Relaxed structures from a DFT study of an adatom of O on free-standing monolayer MoSi2N4

They can include metastable forms and reference structures, such as a clean host or a free molecule. Learned potentials proposed many of the starting structures, and made any amorphous part.

A slab (Mo36N144OSi72, charge -1, net moment 1 μB), relaxed in HSE06:
253
Lattice="17.2989 0 0 -8.6494 14.9813 0 0 0 23" pbc="T T F"
N 5.761 13.313 6.85
N 1.44 0.832 6.872
N 4.323 0.832 6.872
N 7.208 0.833 6.87
N 10.092 0.832 6.872
N 12.975 0.832 6.872
N 15.857 0.839 6.85
N 0 3.331 6.869
N 2.883 3.328 6.872
N 5.766 3.329 6.87
N 8.649 3.329 6.869
N 11.533 3.328 6.872
N 14.416 3.331 6.869
N -1.442 5.827 6.868
N 1.442 5.826 6.87
N 4.325 5.826 6.87
N 7.208 5.826 6.87
N 10.091 5.826 6.87
N 12.974 5.826 6.87
N -2.883 8.323 6.868
N 0 8.323 6.868
N 2.883 8.323 6.87
N 5.767 8.324 6.872
N 8.649 8.324 6.872
N 11.532 8.323 6.87
N -4.324 10.819 6.868
N -1.442 10.82 6.868
N 1.441 10.819 6.868
N 4.323 10.819 6.869
N 7.208 10.821 6.872
N 10.092 10.819 6.869
N -5.765 13.316 6.869
N -2.883 13.317 6.87
N 0 13.317 6.87
N 2.881 13.316 6.869
N 8.655 13.314 6.85
Si 7.208 14.149 7.337
Si -0.002 1.665 7.375
Si 2.881 1.663 7.378
Si 5.765 1.665 7.375
Si 8.65 1.665 7.374
Si 11.535 1.663 7.378
Si 14.418 1.666 7.374
Si -1.442 4.163 7.374
Si 1.441 4.161 7.376
Si 4.324 4.161 7.375
Si 7.208 4.161 7.374
Si 10.091 4.161 7.375
Si 12.975 4.161 7.376
Si -2.883 6.659 7.373
Si 0 6.659 7.374
Si 2.883 6.658 7.375
Si 5.766 6.659 7.375
Si 8.649 6.659 7.375
Si 11.532 6.658 7.374
Si -4.325 9.155 7.373
Si -1.442 9.155 7.373
Si 1.441 9.155 7.374
Si 4.325 9.156 7.376
Si 7.208 9.158 7.378
Si 10.091 9.156 7.376
Si -5.766 11.652 7.375
Si -2.883 11.652 7.373
Si 0 11.652 7.373
Si 2.882 11.652 7.375
Si 5.765 11.654 7.374
Si 8.651 11.654 7.374
Si -7.209 14.147 7.374
Si -4.325 14.149 7.376
Si -1.442 14.149 7.374
Si 1.442 14.149 7.376
Si 4.325 14.147 7.374
N -0.005 1.672 9.105
N 2.878 1.662 9.109
N 5.765 1.665 9.105
N 8.651 1.665 9.105
N 11.538 1.661 9.109
N 14.42 1.672 9.105
N -1.442 4.166 9.105
N 1.44 4.162 9.107
N 4.324 4.16 9.105
N 7.208 4.162 9.105
N 10.092 4.16 9.105
N 12.975 4.162 9.106
N -2.883 6.66 9.104
N 0 6.66 9.104
N 2.883 6.658 9.105
N 5.767 6.66 9.105
N 8.649 6.66 9.105
N 11.533 6.659 9.104
N -4.323 9.155 9.104
N -1.442 9.155 9.104
N 1.44 9.155 9.104
N 4.324 9.156 9.107
N 7.208 9.161 9.109
N 10.091 9.156 9.106
N -5.763 11.65 9.105
N -2.882 11.651 9.104
N -0.001 11.651 9.104
N 2.879 11.65 9.105
N 5.758 11.653 9.105
N 8.658 11.653 9.105
N -7.205 14.141 9.105
N -4.326 14.148 9.106
N -1.442 14.149 9.105
N 1.442 14.148 9.106
N 4.321 14.141 9.105
N 7.207 14.149 9.056
Mo 5.766 0 10.336
Mo 8.65 0 10.335
Mo -1.442 2.502 10.339
Mo 1.435 2.497 10.34
Mo 4.321 2.495 10.337
Mo 7.208 2.497 10.336
Mo 10.095 2.495 10.337
Mo 12.981 2.497 10.339
Mo -2.883 4.996 10.336
Mo 0 4.996 10.336
Mo 2.883 4.994 10.336
Mo 5.766 4.994 10.336
Mo 8.65 4.994 10.336
Mo 11.533 4.994 10.335
Mo -4.324 7.491 10.336
Mo -1.442 7.491 10.336
Mo 1.441 7.491 10.336
Mo 4.324 7.491 10.336
Mo 7.208 7.495 10.337
Mo 10.091 7.491 10.335
Mo -5.764 9.987 10.336
Mo -2.882 9.987 10.336
Mo -0.001 9.987 10.336
Mo 2.881 9.987 10.336
Mo 5.763 9.993 10.34
Mo 8.653 9.993 10.339
Mo -7.204 12.482 10.339
Mo -4.323 12.483 10.336
Mo -1.442 12.484 10.336
Mo 1.44 12.483 10.336
Mo 4.321 12.482 10.339
Mo 7.208 12.502 10.327
Mo -5.77 14.975 10.339
Mo 2.886 14.975 10.339
Mo 5.781 14.973 10.327
Mo 8.634 14.973 10.327
N 7.208 14.149 11.43
N -0.012 1.662 11.569
N 2.878 1.662 11.567
N 5.765 1.664 11.566
N 8.65 1.664 11.566
N 11.538 1.662 11.566
N 14.428 1.663 11.569
N -1.442 4.167 11.565
N 1.441 4.163 11.564
N 4.324 4.161 11.566
N 7.208 4.161 11.566
N 10.092 4.161 11.566
N 12.974 4.163 11.564
N -2.883 6.66 11.567
N 0 6.66 11.567
N 2.883 6.658 11.566
N 5.766 6.659 11.566
N 8.649 6.659 11.566
N 11.532 6.658 11.566
N -4.323 9.155 11.567
N -1.442 9.155 11.567
N 1.44 9.155 11.567
N 4.323 9.154 11.564
N 7.208 9.161 11.567
N 10.093 9.154 11.564
N -5.761 11.649 11.565
N 2.878 11.649 11.565
N -2.882 11.651 11.567
N -0.001 11.651 11.567
N 5.762 11.664 11.57
N 8.654 11.664 11.569
N -7.216 14.14 11.569
N -4.323 14.148 11.564
N -1.442 14.149 11.566
N 1.44 14.148 11.564
N 4.333 14.139 11.569
Si -0.034 1.622 13.322
Si 14.449 1.623 13.322
Si 2.869 1.656 13.305
Si 5.762 1.663 13.301
Si 8.653 1.662 13.301
Si 11.547 1.656 13.304
Si -1.442 4.149 13.306
Si 1.434 4.151 13.301
Si 4.321 4.159 13.301
Si 7.208 4.162 13.301
Si 10.095 4.159 13.301
Si 12.982 4.151 13.301
Si -2.883 6.655 13.302
Si -0.001 6.655 13.303
Si 2.883 6.659 13.301
Si 5.766 6.663 13.301
Si 8.649 6.663 13.301
Si 11.533 6.659 13.301
Si -4.327 9.157 13.302
Si -1.442 9.155 13.302
Si 1.444 9.157 13.303
Si 4.33 9.167 13.301
Si 7.208 9.172 13.305
Si 10.086 9.167 13.3
Si -5.777 11.658 13.305
Si -2.886 11.653 13.302
Si 0.003 11.653 13.302
Si 2.894 11.658 13.305
Si 5.786 11.702 13.322
Si 8.629 11.702 13.322
Si -7.262 14.141 13.322
Si -4.337 14.147 13.301
Si -1.442 14.148 13.301
Si 1.454 14.147 13.301
Si 4.378 14.141 13.322
N 1.436 0.829 13.797
N 4.322 0.832 13.796
N 7.208 0.833 13.798
N 10.094 0.832 13.796
N 12.98 0.829 13.797
N 0 3.32 13.786
N 2.881 3.326 13.796
N 5.766 3.329 13.798
N 8.65 3.329 13.798
N 11.534 3.326 13.795
N 14.416 3.32 13.786
N -1.442 5.823 13.798
N 1.442 5.823 13.797
N 4.325 5.826 13.798
N 7.208 5.827 13.798
N 10.09 5.826 13.798
N 12.974 5.823 13.796
N -2.884 8.322 13.799
N 0.001 8.322 13.799
N 2.886 8.324 13.797
N 5.768 8.326 13.796
N 8.648 8.326 13.796
N 11.53 8.324 13.796
N -4.328 10.822 13.798
N -1.442 10.821 13.799
N 1.444 10.821 13.798
N 4.333 10.825 13.786
N 7.208 10.826 13.798
N 10.083 10.825 13.786
N -5.775 13.321 13.786
N -2.886 13.319 13.797
N 0.003 13.319 13.797
N 2.892 13.321 13.786
N 15.857 0.828 13.865
N 5.77 13.319 13.865
N 8.646 13.319 13.866
Si 7.207 14.148 14.625
O 7.206 14.15 16.15

A slab (Mo36N144OSi72, charge -2), relaxed in r2SCAN+rVV10:
253
Lattice="17.3378 0 0 -8.6689 15.015 0 0 0 23" pbc="T T F"
N 15.893 0.841 6.834
N 5.773 13.343 6.834
N 8.674 13.343 6.834
N 1.444 0.834 6.856
N 4.334 0.834 6.857
N 7.224 0.834 6.856
N 10.114 0.834 6.857
N 13.003 0.834 6.856
N 0 3.338 6.854
N 2.889 3.336 6.857
N 5.779 3.337 6.856
N 8.669 3.337 6.856
N 11.559 3.336 6.857
N 14.448 3.338 6.854
N -1.445 5.84 6.856
N 1.445 5.839 6.856
N 4.334 5.839 6.856
N 7.224 5.839 6.856
N 10.113 5.839 6.856
N 13.003 5.839 6.856
N -2.89 8.342 6.855
N 0 8.342 6.855
N 2.889 8.342 6.856
N 5.779 8.342 6.857
N 8.668 8.342 6.857
N 11.558 8.342 6.856
N -4.334 10.844 6.856
N -1.445 10.844 6.855
N 1.444 10.844 6.856
N 4.333 10.843 6.854
N 7.224 10.844 6.856
N 10.115 10.843 6.854
N -5.778 13.346 6.854
N -2.89 13.347 6.856
N 0 13.347 6.856
N 2.888 13.346 6.854
Si 7.224 14.181 7.332
Si -0.003 1.667 7.369
Si 2.886 1.666 7.37
Si 5.778 1.667 7.366
Si 8.67 1.667 7.366
Si 11.562 1.666 7.37
Si 14.451 1.667 7.369
Si -1.445 4.169 7.367
Si 1.442 4.169 7.367
Si 4.333 4.17 7.366
Si 7.224 4.171 7.365
Si 10.115 4.17 7.366
Si 13.005 4.169 7.367
Si -2.89 6.673 7.365
Si -0.001 6.673 7.365
Si 2.889 6.674 7.365
Si 5.779 6.675 7.366
Si 8.669 6.675 7.366
Si 11.559 6.674 7.366
Si -4.335 9.176 7.365
Si -1.445 9.176 7.365
Si 1.445 9.176 7.365
Si 4.334 9.178 7.367
Si 7.224 9.18 7.37
Si 10.113 9.178 7.367
Si -5.781 11.679 7.367
Si -2.891 11.678 7.365
Si 0 11.678 7.365
Si 2.891 11.679 7.367
Si 5.779 11.681 7.369
Si 8.669 11.681 7.369
Si -7.227 14.179 7.369
Si -4.337 14.18 7.367
Si -1.445 14.18 7.366
Si 1.447 14.18 7.367
Si 4.337 14.179 7.369
N 7.224 14.181 9.046
N -0.005 1.669 9.093
N 2.887 1.667 9.097
N 5.778 1.668 9.094
N 8.669 1.668 9.094
N 11.561 1.667 9.097
N 14.453 1.669 9.093
N -1.445 4.171 9.095
N 1.443 4.17 9.095
N 4.333 4.17 9.094
N 7.224 4.171 9.094
N 10.114 4.17 9.094
N 13.005 4.17 9.095
N -2.889 6.674 9.094
N -0.001 6.674 9.094
N 2.889 6.674 9.094
N 5.779 6.674 9.094
N 8.669 6.674 9.094
N 11.559 6.674 9.094
N -4.334 9.176 9.094
N -1.445 9.176 9.094
N 1.444 9.176 9.094
N 4.334 9.178 9.095
N 7.224 9.179 9.097
N 10.113 9.178 9.095
N -5.779 11.678 9.095
N -2.89 11.678 9.094
N 0 11.678 9.094
N 2.889 11.678 9.095
N 5.776 11.682 9.093
N 8.672 11.682 9.093
N -7.226 14.176 9.093
N -4.337 14.18 9.095
N -1.445 14.18 9.094
N 1.447 14.18 9.095
N 4.336 14.176 9.093
Mo 5.777 -0.001 10.339
Mo 8.671 -0.001 10.339
Mo 1.439 2.498 10.343
Mo 4.331 2.501 10.34
Mo 7.224 2.502 10.339
Mo 10.117 2.501 10.34
Mo 13.008 2.498 10.343
Mo 15.893 2.498 10.344
Mo -2.889 5.004 10.34
Mo -0.001 5.004 10.34
Mo 2.887 5.004 10.339
Mo 5.778 5.005 10.339
Mo 8.669 5.005 10.339
Mo 11.56 5.004 10.339
Mo -4.334 7.508 10.339
Mo -1.445 7.507 10.34
Mo 1.444 7.508 10.339
Mo 4.334 7.51 10.339
Mo 7.224 7.511 10.34
Mo 10.114 7.51 10.339
Mo -5.78 10.011 10.34
Mo -2.89 10.01 10.34
Mo 0 10.01 10.34
Mo 2.89 10.011 10.34
Mo 5.78 10.017 10.343
Mo 8.667 10.017 10.343
Mo -4.336 12.512 10.34
Mo -1.445 12.512 10.339
Mo 1.446 12.512 10.34
Mo 4.338 12.515 10.344
Mo 7.224 12.545 10.331
Mo 10.11 12.515 10.344
Mo -5.786 15.013 10.343
Mo 2.896 15.013 10.343
Mo 5.807 14.999 10.331
Mo 8.641 14.999 10.331
N 7.224 14.181 11.495
N -0.013 1.657 11.593
N 2.886 1.666 11.585
N 5.779 1.668 11.583
N 8.669 1.668 11.583
N 11.561 1.667 11.585
N 14.46 1.657 11.593
N -1.445 4.173 11.584
N 1.445 4.171 11.583
N 4.333 4.171 11.583
N 7.224 4.171 11.583
N 10.114 4.171 11.583
N 13.003 4.171 11.583
N -2.89 6.674 11.584
N 0 6.674 11.584
N 2.889 6.673 11.583
N 5.779 6.674 11.583
N 8.669 6.674 11.583
N 11.559 6.673 11.583
N -4.334 9.176 11.584
N -1.445 9.176 11.584
N 1.444 9.176 11.584
N 4.334 9.175 11.583
N 7.224 9.179 11.585
N 10.114 9.175 11.583
N -5.777 11.677 11.584
N -2.889 11.678 11.584
N -0.001 11.678 11.584
N 2.887 11.677 11.584
N 5.783 11.695 11.593
N 8.665 11.695 11.593
N -7.241 14.176 11.593
N -4.334 14.181 11.583
N -1.445 14.18 11.583
N 1.444 14.181 11.583
N 4.351 14.175 11.593
Si -0.036 1.623 13.335
Si 14.484 1.624 13.335
Si 2.872 1.658 13.32
Si 5.774 1.665 13.316
Si 8.673 1.665 13.316
Si 11.575 1.658 13.32
Si -1.445 4.156 13.322
Si 1.435 4.159 13.317
Si 4.329 4.168 13.316
Si 7.224 4.171 13.315
Si 10.118 4.168 13.316
Si 13.013 4.159 13.317
Si -2.889 6.669 13.318
Si -0.001 6.669 13.318
Si 2.888 6.674 13.316
Si 5.779 6.679 13.316
Si 8.669 6.679 13.316
Si 11.559 6.674 13.316
Si -4.338 9.179 13.318
Si -1.445 9.176 13.317
Si 1.448 9.178 13.318
Si 4.339 9.19 13.317
Si 7.224 9.196 13.32
Si 10.108 9.19 13.317
Si -5.793 11.686 13.322
Si -2.894 11.68 13.318
Si 0.004 11.68 13.318
Si 2.903 11.686 13.322
Si 5.8 11.732 13.336
Si 8.647 11.732 13.336
Si -7.282 14.172 13.336
Si -4.349 14.178 13.317
Si -1.445 14.18 13.316
Si 1.46 14.178 13.317
Si 4.392 14.172 13.336
N 1.44 0.832 13.821
N 4.331 0.834 13.816
N 7.224 0.835 13.817
N 10.116 0.834 13.816
N 13.008 0.832 13.821
N 0 3.329 13.809
N 2.888 3.334 13.816
N 5.779 3.336 13.817
N 8.669 3.336 13.817
N 11.559 3.334 13.816
N 14.448 3.329 13.81
N -1.445 5.837 13.818
N 1.445 5.837 13.817
N 4.335 5.839 13.817
N 7.224 5.84 13.817
N 10.113 5.839 13.817
N 13.003 5.837 13.817
N -2.891 8.341 13.819
N 0.001 8.341 13.819
N 2.892 8.342 13.817
N 5.781 8.344 13.816
N 8.667 8.344 13.816
N 11.556 8.342 13.817
N -4.337 10.845 13.818
N -1.445 10.845 13.819
N 1.447 10.845 13.818
N 4.341 10.848 13.809
N 7.224 10.85 13.821
N 10.107 10.848 13.809
N -2.892 13.348 13.817
N 0.002 13.348 13.817
N -5.786 13.351 13.809
N 2.896 13.351 13.809
N 15.893 0.841 13.902
N 5.774 13.343 13.904
N 8.674 13.343 13.903
Si 7.224 14.181 14.629
O 7.226 14.187 16.166

A slab (Mo36N144OSi72, charge -2), relaxed in HSE06:
253
Lattice="17.2989 0 0 -8.6494 14.9813 0 0 0 23" pbc="T T F"
N 15.857 0.839 6.841
N 5.76 13.313 6.841
N 8.655 13.313 6.841
N 1.441 0.832 6.864
N 4.324 0.832 6.866
N 7.208 0.832 6.865
N 10.092 0.832 6.866
N 12.974 0.832 6.864
N 0 3.331 6.862
N 2.883 3.329 6.866
N 5.766 3.329 6.865
N 8.65 3.329 6.865
N 11.533 3.329 6.866
N 14.416 3.331 6.862
N -1.442 5.827 6.864
N 1.442 5.826 6.865
N 4.325 5.826 6.865
N 7.208 5.826 6.865
N 10.091 5.826 6.865
N 12.974 5.826 6.865
N -2.883 8.323 6.864
N 0 8.323 6.864
N 2.883 8.323 6.865
N 5.766 8.323 6.866
N 8.649 8.323 6.866
N 11.532 8.323 6.865
N -4.324 10.819 6.865
N -1.442 10.82 6.864
N 1.441 10.82 6.864
N 4.323 10.819 6.862
N 7.208 10.82 6.864
N 10.092 10.819 6.863
N -5.765 13.316 6.863
N -2.883 13.317 6.865
N 0 13.317 6.865
N 2.882 13.316 6.862
Si 7.208 14.149 7.339
Si -0.003 1.663 7.379
Si 2.88 1.663 7.38
Si 5.765 1.664 7.376
Si 8.651 1.664 7.376
Si 11.536 1.662 7.38
Si 14.419 1.663 7.379
Si -1.442 4.16 7.377
Si 1.439 4.16 7.377
Si 4.323 4.161 7.376
Si 7.208 4.161 7.375
Si 10.093 4.161 7.376
Si 12.976 4.16 7.377
Si -2.883 6.658 7.376
Si 0 6.658 7.376
Si 2.883 6.659 7.376
Si 5.766 6.66 7.376
Si 8.649 6.66 7.376
Si 11.533 6.659 7.376
Si -4.325 9.156 7.376
Si -1.442 9.155 7.375
Si 1.442 9.156 7.376
Si 4.325 9.158 7.377
Si 7.208 9.159 7.38
Si 10.091 9.158 7.377
Si -5.768 11.653 7.378
Si -2.884 11.652 7.376
Si 0.001 11.652 7.376
Si 2.885 11.653 7.377
Si 5.766 11.655 7.379
Si 8.649 11.655 7.379
Si -7.211 14.147 7.379
Si -4.327 14.148 7.378
Si -1.442 14.148 7.376
Si 1.444 14.148 7.378
Si 4.327 14.147 7.379
N -0.006 1.665 9.102
N 2.88 1.663 9.106
N 5.765 1.664 9.104
N 8.65 1.664 9.104
N 11.535 1.663 9.106
N 14.421 1.665 9.102
N -1.442 4.161 9.105
N 1.44 4.16 9.104
N 4.324 4.161 9.104
N 7.208 4.161 9.103
N 10.092 4.161 9.104
N 12.976 4.16 9.105
N -2.883 6.659 9.104
N 0 6.659 9.104
N 2.882 6.659 9.103
N 5.766 6.659 9.104
N 8.649 6.659 9.104
N 11.533 6.659 9.104
N -4.324 9.155 9.104
N -1.442 9.155 9.103
N 1.441 9.155 9.104
N 4.325 9.158 9.104
N 7.208 9.158 9.106
N 10.09 9.158 9.105
N -5.766 11.652 9.105
N -2.883 11.651 9.104
N 0 11.651 9.104
N 2.883 11.652 9.105
N 5.763 11.656 9.102
N 8.653 11.656 9.102
N -7.21 14.144 9.102
N -4.327 14.148 9.105
N -1.442 14.148 9.104
N 1.444 14.148 9.105
N 4.327 14.144 9.102
N 7.208 14.149 9.053
Mo 5.764 -0.001 10.335
Mo 8.651 -0.001 10.335
Mo 1.436 2.492 10.339
Mo 4.322 2.495 10.336
Mo 7.208 2.496 10.335
Mo 10.094 2.495 10.336
Mo 12.979 2.492 10.339
Mo 15.857 2.492 10.341
Mo -2.882 4.992 10.336
Mo -0.001 4.992 10.336
Mo 2.881 4.993 10.335
Mo 5.766 4.994 10.335
Mo 8.65 4.994 10.335
Mo 11.535 4.993 10.335
Mo -4.324 7.491 10.336
Mo -1.442 7.491 10.336
Mo 1.441 7.491 10.336
Mo 4.325 7.493 10.335
Mo 7.208 7.494 10.336
Mo 10.091 7.493 10.335
Mo -5.767 9.989 10.336
Mo -2.883 9.988 10.336
Mo 0 9.988 10.336
Mo 2.884 9.989 10.336
Mo 5.768 9.995 10.339
Mo 8.647 9.995 10.339
Mo -4.327 12.484 10.336
Mo -1.442 12.484 10.336
Mo 1.443 12.484 10.336
Mo 4.329 12.487 10.341
Mo 7.208 12.517 10.325
Mo 10.087 12.487 10.341
Mo -5.774 14.979 10.34
Mo 2.89 14.979 10.34
Mo 5.795 14.965 10.325
Mo 8.621 14.965 10.325
N 7.208 14.149 11.476
N -0.013 1.652 11.577
N 2.88 1.663 11.568
N 5.766 1.664 11.566
N 8.65 1.664 11.566
N 11.535 1.663 11.567
N 14.429 1.652 11.577
N -1.442 4.163 11.567
N 1.441 4.162 11.566
N 4.324 4.161 11.566
N 7.208 4.161 11.566
N 10.092 4.161 11.566
N 12.974 4.162 11.566
N -2.883 6.659 11.567
N 0 6.659 11.567
N 2.883 6.659 11.566
N 5.766 6.659 11.565
N 8.65 6.659 11.566
N 11.533 6.658 11.566
N -4.324 9.155 11.567
N -1.442 9.155 11.567
N 1.441 9.155 11.567
N 4.324 9.155 11.566
N 7.208 9.159 11.567
N 10.091 9.155 11.566
N -5.765 11.651 11.567
N -2.883 11.652 11.567
N 0 11.652 11.567
N 2.882 11.651 11.567
N 5.771 11.67 11.577
N 8.645 11.67 11.577
N -7.226 14.144 11.577
N -4.325 14.149 11.566
N -1.442 14.149 11.566
N 1.441 14.149 11.566
N 4.343 14.144 11.577
Si -0.037 1.619 13.32
Si 14.452 1.619 13.32
Si 2.866 1.655 13.303
Si 5.761 1.662 13.299
Si 8.654 1.662 13.299
Si 11.55 1.655 13.303
Si -1.442 4.146 13.305
Si 1.432 4.15 13.299
Si 12.984 4.15 13.299
Si 4.319 4.159 13.298
Si 7.208 4.161 13.298
Si 10.096 4.159 13.298
Si -2.883 6.654 13.3
Si -0.001 6.654 13.3
Si 2.882 6.659 13.299
Si 5.766 6.664 13.298
Si 8.649 6.664 13.298
Si 11.534 6.659 13.299
Si -4.328 9.158 13.3
Si -1.442 9.155 13.3
Si 1.445 9.158 13.3
Si 4.33 9.17 13.299
Si 7.208 9.175 13.303
Si 10.086 9.17 13.299
Si -5.78 11.66 13.305
Si -2.887 11.654 13.3
Si 0.004 11.654 13.3
Si 2.897 11.66 13.305
Si 5.788 11.707 13.321
Si 8.628 11.707 13.32
Si -7.266 14.14 13.321
Si -4.34 14.146 13.3
Si -1.442 14.148 13.299
Si 1.457 14.146 13.3
Si 4.383 14.14 13.321
N 1.437 0.83 13.806
N 4.322 0.832 13.8
N 7.208 0.833 13.801
N 10.094 0.832 13.8
N 12.979 0.83 13.806
N 0 3.321 13.793
N 2.882 3.327 13.8
N 5.766 3.329 13.801
N 8.65 3.329 13.801
N 11.534 3.327 13.8
N 14.416 3.321 13.793
N -1.442 5.823 13.802
N 1.442 5.823 13.801
N 4.325 5.826 13.801
N 7.208 5.827 13.801
N 10.09 5.826 13.801
N 12.974 5.823 13.801
N -2.884 8.322 13.802
N 0.001 8.322 13.802
N 2.886 8.324 13.801
N 5.768 8.325 13.8
N 8.648 8.325 13.8
N 11.53 8.324 13.801
N -4.327 10.821 13.802
N -1.442 10.821 13.802
N 1.444 10.821 13.802
N 4.332 10.824 13.793
N 7.208 10.825 13.806
N 10.084 10.824 13.793
N -5.773 13.321 13.793
N -2.885 13.318 13.801
N 0.002 13.318 13.801
N 2.89 13.321 13.793
N 15.857 0.839 13.894
N 5.761 13.314 13.895
N 8.655 13.314 13.895
Si 7.208 14.149 14.625
O 7.209 14.15 16.159
